Relaxed surfaces of Ag2HfO3 (P63/mcm)

Miller indices refer to the conventional cell with roughly a = 5.7 Å, c = 12.8 Å. A slab's termination, or an adsorbate's site, needn't be the most stable one. Unless it was free, the lattice is the bulk crystal's, which may come from another functional.

A (11-20) slab (32 Ag, 16 Hf and 48 O atoms), relaxed in r2SCAN with the first 36 atoms held:
96
Lattice="9.8922 0 0 0 12.8361 0 0 0 25.8128" pbc="T T F"
Ag 4.946 3.209 10.779
O 4.946 1.133 10.869
O 4.946 5.285 10.869
Ag 0 0 11.479
Hf 3.297 0 11.479
Hf 6.595 0 11.479
Ag 0 6.418 11.479
Hf 3.297 6.418 11.479
Hf 6.595 6.418 11.479
O 4.946 7.551 12.088
O 4.946 11.703 12.088
Ag 4.946 9.627 12.178
O 1.945 7.551 12.602
O 7.947 7.551 12.602
Ag 1.868 9.627 12.557
Ag 8.025 9.627 12.557
O 1.945 11.703 12.602
O 7.947 11.703 12.602
O 3.001 1.133 13.211
O 6.891 1.133 13.211
O 3.001 5.285 13.211
O 6.891 5.285 13.211
Ag 3.078 3.209 13.256
Ag 6.814 3.209 13.256
Ag 0 3.209 13.635
O 0 1.133 13.724
O 0 5.285 13.724
Hf 1.649 0 14.334
Ag 4.946 0 14.334
Hf 8.244 0 14.334
Hf 1.649 6.418 14.334
Ag 4.946 6.418 14.334
Hf 8.244 6.418 14.334
O 0 7.551 14.944
O 0 11.703 14.944
Ag 0 9.627 15.033
O 2.876 1.063 7.478
O 7.016 1.063 7.478
O 2.876 5.355 7.478
O 7.016 5.355 7.478
Ag 4.946 1.07 7.564
Ag 2.905 3.209 7.558
Ag 6.987 3.209 7.558
Ag 4.946 5.348 7.564
Ag 0 3.209 8.119
O 0 1.223 8.179
O 0 5.195 8.179
O 0 7.59 8.635
O 0 11.664 8.635
Hf 1.653 0.145 8.699
Hf 8.239 0.145 8.699
Hf 1.653 6.273 8.699
Hf 8.239 6.273 8.699
Ag 0 9.627 8.816
O 2.87 7.539 9.77
O 7.022 7.539 9.77
Ag 2.899 9.627 9.808
Ag 6.993 9.627 9.808
O 2.87 11.715 9.77
O 7.022 11.715 9.77
O 1.847 1.135 10.445
O 8.046 1.135 10.445
O 1.847 5.283 10.445
O 8.046 5.283 10.445
Ag 1.758 3.209 10.526
Ag 8.134 3.209 10.526
Ag 3.188 9.627 15.287
Ag 6.705 9.627 15.287
O 3.1 7.553 15.367
O 6.793 7.553 15.367
O 3.1 11.701 15.367
O 6.793 11.701 15.367
O 2.076 1.121 16.043
O 7.816 1.121 16.043
Ag 2.047 3.209 16.005
Ag 7.845 3.209 16.005
O 2.076 5.297 16.043
O 7.816 5.297 16.043
Ag 4.946 3.209 16.997
Hf 3.293 6.563 17.114
Hf 6.599 6.563 17.114
Hf 3.293 12.691 17.114
Hf 6.599 12.691 17.114
O 4.946 1.172 17.178
O 4.946 5.246 17.178
O 4.946 7.641 17.634
O 4.946 11.613 17.634
Ag 4.946 9.627 17.694
Ag 0 7.489 18.249
Ag 0 11.766 18.249
O 2.07 7.481 18.335
O 7.822 7.481 18.335
Ag 2.041 9.627 18.255
Ag 7.851 9.627 18.255
O 2.07 11.773 18.335
O 7.822 11.773 18.335

A (11-22) slab (32 Ag, 16 Hf and 48 O atoms), relaxed in r2SCAN with the first 42 atoms held:
96
Lattice="9.8922 0 0 0 14.0493 0 0 0 25.0722" pbc="T T F"
Ag 0 7.351 10.566
O 3.001 12.058 10.666
O 6.891 12.058 10.666
Ag 3.078 7.197 10.912
Ag 6.814 7.197 10.912
O 0 11.85 11.135
Ag 0 3.542 11.232
Hf 3.297 3.542 11.232
Hf 6.595 3.542 11.232
Hf 1.649 10.567 11.232
Ag 4.946 10.567 11.232
Hf 8.244 10.567 11.232
O 0 9.284 11.328
Ag 3.078 13.937 11.551
Ag 6.814 13.937 11.551
O 3.001 9.075 11.797
O 6.891 9.075 11.797
Ag 0 13.783 11.897
O 4.946 4.329 12.249
O 3.001 1.803 12.354
O 6.891 1.803 12.354
O 1.945 4.121 12.718
O 7.947 4.121 12.718
O 0 1.594 12.823
Ag 4.946 6.19 13.175
O 1.945 10.897 13.275
O 7.947 10.897 13.275
Ag 1.868 6.036 13.521
Ag 8.025 6.036 13.521
O 4.946 10.689 13.744
Hf 1.649 2.381 13.841
Ag 4.946 2.381 13.841
Hf 8.244 2.381 13.841
Ag 0 9.406 13.841
Hf 3.297 9.406 13.841
Hf 6.595 9.406 13.841
O 4.946 8.123 13.937
Ag 1.868 12.776 14.16
Ag 8.025 12.776 14.16
O 1.945 7.914 14.406
O 7.947 7.914 14.406
Ag 4.946 12.622 14.506
O 0 4.354 7.564
O 2.776 6.165 7.71
O 7.116 6.165 7.71
Ag 4.946 6.202 7.846
O 2.072 13.099 7.908
O 7.821 13.099 7.908
Ag 0 13.066 7.978
O 4.946 10.615 8.142
Ag 2.326 8.15 8.37
Ag 7.567 8.15 8.37
Hf 1.606 4.818 8.666
Hf 8.286 4.818 8.666
Hf 3.304 11.799 8.703
Hf 6.589 11.799 8.703
Ag 2.025 1.006 8.804
Ag 7.867 1.006 8.804
O 4.946 13.033 8.798
Ag 4.946 8.645 9.141
O 2.152 10.124 9.209
O 7.74 10.124 9.209
Ag 4.946 0.916 9.467
O 2.074 3.009 9.509
O 7.818 3.009 9.509
O 0 5.475 9.798
O 4.946 2.807 10.234
O 2.844 5.285 10.309
O 7.048 5.285 10.309
O 2.102 0.638 14.763
O 7.791 0.638 14.763
O 0 3.116 14.838
O 4.946 0.449 15.274
O 2.872 2.914 15.563
O 7.02 2.914 15.563
Ag 0 5.008 15.605
O 2.794 9.849 15.864
O 7.098 9.849 15.864
Ag 0 11.328 15.932
Ag 2.921 4.918 16.268
Ag 6.972 4.918 16.268
O 0 6.94 16.274
Hf 3.34 1.105 16.406
Hf 6.552 1.105 16.406
Hf 1.643 8.173 16.37
Hf 8.25 8.173 16.37
Ag 2.621 11.822 16.703
Ag 7.272 11.822 16.703
O 0 9.358 16.931
Ag 4.946 6.906 17.094
O 2.875 6.874 17.164
O 7.018 6.874 17.164
Ag 0 13.771 17.226
O 2.17 13.808 17.363
O 7.722 13.808 17.363
O 4.946 1.569 17.509

A (21-30) slab (48 Ag, 24 Hf and 72 O atoms), relaxed in r2SCAN with the first 59 atoms held:
144
Lattice="12.8361 0 0 0 15.1106 0 0 0 26.7036" pbc="T T F"
O 1.133 8.671 11.239
O 5.285 8.671 11.239
Ag 3.209 8.756 11.268
Hf 0 14.031 11.351
Hf 6.418 14.031 11.351
Ag 9.627 3.766 11.516
O 7.551 0.655 11.638
O 11.703 0.655 11.638
O 7.551 3.699 11.575
O 11.703 3.699 11.575
Ag 9.627 0.672 11.726
Ag 0 10.793 11.974
Ag 6.418 10.793 11.974
Ag 3.209 5.804 12.222
O 1.133 5.821 12.31
O 5.285 5.821 12.31
Ag 3.209 2.71 12.432
O 1.133 2.777 12.373
O 5.285 2.777 12.373
Hf 0 7.555 12.597
Hf 6.418 7.555 12.597
Ag 9.627 12.831 12.68
O 7.551 12.915 12.709
O 11.703 12.915 12.709
O 1.133 14.068 13.108
O 5.285 14.068 13.108
Ag 3.209 14.152 13.138
Hf 0 4.317 13.22
Hf 6.418 4.317 13.22
O 7.551 9.096 13.444
O 11.703 9.096 13.444
Ag 9.627 9.163 13.386
O 7.551 6.052 13.508
O 11.703 6.052 13.508
Ag 9.627 6.068 13.595
Ag 0 1.079 13.843
Ag 6.418 1.079 13.843
Ag 3.209 11.201 14.092
O 1.133 8.174 14.243
O 5.285 8.174 14.243
O 1.133 11.218 14.179
O 5.285 11.218 14.179
Ag 3.209 8.106 14.301
Ag 9.627 3.117 14.549
Hf 0 12.952 14.467
Hf 6.418 12.952 14.467
O 7.551 3.201 14.579
O 11.703 3.201 14.579
O 1.133 4.354 14.978
Ag 3.209 4.438 15.007
O 5.285 4.354 14.978
Hf 0 9.714 15.09
Hf 6.418 9.714 15.09
O 7.551 14.492 15.314
O 11.703 14.492 15.314
Ag 9.627 14.56 15.255
O 7.551 11.448 15.377
O 11.703 11.448 15.377
Ag 9.627 11.465 15.465
O 1.064 13.179 7.696
O 5.354 13.179 7.696
Ag 3.209 13.213 7.778
Ag 6.429 15.098 8.119
Ag 12.825 15.098 8.119
O 1.028 7.292 8.463
Ag 3.209 7.257 8.529
O 5.39 7.292 8.463
Ag 3.209 10.212 8.637
O 1.222 10.187 8.705
O 5.196 10.187 8.705
Hf 0.201 11.926 8.927
Hf 6.217 11.926 8.927
Ag 9.627 1.541 8.977
O 7.574 1.641 8.959
O 11.68 1.641 8.959
Ag 1.09 5.301 9.035
Ag 5.329 5.301 9.035
O 7.589 10.282 9.161
O 11.665 10.282 9.161
Ag 9.627 10.321 9.329
O 1.175 3.297 9.461
Ag 3.209 3.3 9.537
O 5.243 3.297 9.461
Hf 0.105 8.653 9.505
Hf 6.313 8.653 9.505
O 7.55 13.239 9.789
O 11.704 13.239 9.789
Ag 9.627 13.375 9.776
Ag 3.209 0.401 10.425
O 1.141 0.392 10.495
O 5.277 0.392 10.495
Hf 6.486 2.2 10.548
Hf 12.768 2.2 10.548
Ag 3.209 12.346 10.714
O 1.129 12.362 10.662
O 5.289 12.362 10.662
Ag 9.627 7.623 10.864
O 7.555 7.671 10.854
O 11.699 7.671 10.854
Ag 0.798 6.457 15.613
Ag 5.62 6.457 15.613
Ag 3.209 1.475 16.047
Ag 3.209 13.58 16.058
O 1.12 13.652 16.144
O 5.298 13.652 16.144
Ag 9.627 8.295 16.225
O 1.166 1.504 16.283
O 5.252 1.504 16.283
Hf 6.423 3.183 16.327
Hf 12.831 3.183 16.327
Ag 9.627 5.316 16.426
O 7.569 8.469 16.386
O 11.685 8.469 16.386
Ag 3.209 9.739 16.783
Ag 3.209 6.76 16.94
O 1.092 9.67 16.908
O 5.326 9.67 16.908
Hf 6.562 15.069 16.897
Hf 12.692 15.069 16.897
O 7.502 4.966 16.984
O 11.752 4.966 16.984
O 7.587 1.779 17.194
Ag 9.627 1.782 17.192
O 11.667 1.779 17.194
Ag 3.209 3.835 17.922
O 1.203 7.041 18.04
O 5.215 7.041 18.04
O 1.078 3.897 18.102
O 5.34 3.897 18.102
Hf 6.636 8.679 18.086
Hf 12.618 8.679 18.086
Ag 9.627 14.166 18.328
Hf 0.019 5.554 18.444
Hf 6.399 5.554 18.444
O 7.486 14.184 18.397
O 11.768 14.184 18.397
Ag 7.51 12.129 18.626
Ag 11.744 12.129 18.626
Ag 9.627 10.106 19.001
Ag 9.627 7.137 19.126
O 7.52 10.1 19.085
O 11.734 10.1 19.085
O 7.549 7.046 19.179
O 11.705 7.046 19.179
